Relaxed surfaces of Th3CoTe2 (Cmcm)

Miller indices refer to the conventional cell with roughly a = 3.9 Å, b = 41.4 Å, c = 4.0 Å. A slab's termination, or an adsorbate's site, needn't be the most stable one. Unless it was free, the lattice is the bulk crystal's, which may come from another functional.

A (010) slab (2 Co, 4 Te and 6 Th atoms, net moment 0.9 μB), relaxed in r2SCAN with the first 5 atoms held:
12
Lattice="3.8413 0 0 0 3.8983 0 0 0 34.9245" pbc="T T F"
Te 1.921 0.975 12.891
Th 0 2.924 14.727
Te 1.921 0.975 16.627
Th 0 2.924 18.677
Th 1.921 0.975 21.329
Th 0 0.975 7.758
Co 1.921 2.924 8.376
Co 1.921 0.975 10.259
Th 0 2.924 10.716
Te 0 2.924 23.298
Th 1.921 0.975 25.32
Te 0 2.924 27.017

A (010) slab (4 Co, 8 Te and 12 Th atoms, net moment 0.4 μB), relaxed in r2SCAN with the first 14 atoms held:
24
Lattice="5.4729 0 0 0.0807 5.4723 0 0 0 37.0518" pbc="T T F"
Co 0.694 0.684 12.373
Co 3.471 3.42 12.373
Th 3.431 0.684 12.891
Th 0.735 3.42 12.891
Te 0.694 0.684 15.018
Te 3.471 3.42 15.018
Th 3.431 0.684 16.854
Th 0.735 3.42 16.854
Te 0.694 0.684 18.754
Te 3.471 3.42 18.754
Th 3.431 0.684 20.804
Th 0.735 3.42 20.804
Th 0.694 0.684 23.456
Th 3.471 3.42 23.456
Te 2.083 2.051 7.989
Th 4.82 2.051 9.826
Th 2.124 4.787 9.826
Co 2.083 2.052 10.631
Co 4.858 4.789 10.785
Te 0.734 3.42 25.443
Te 3.431 0.684 25.593
Th 0.694 0.684 27.338
Th 3.471 3.42 27.338
Te 0.734 3.42 29.192
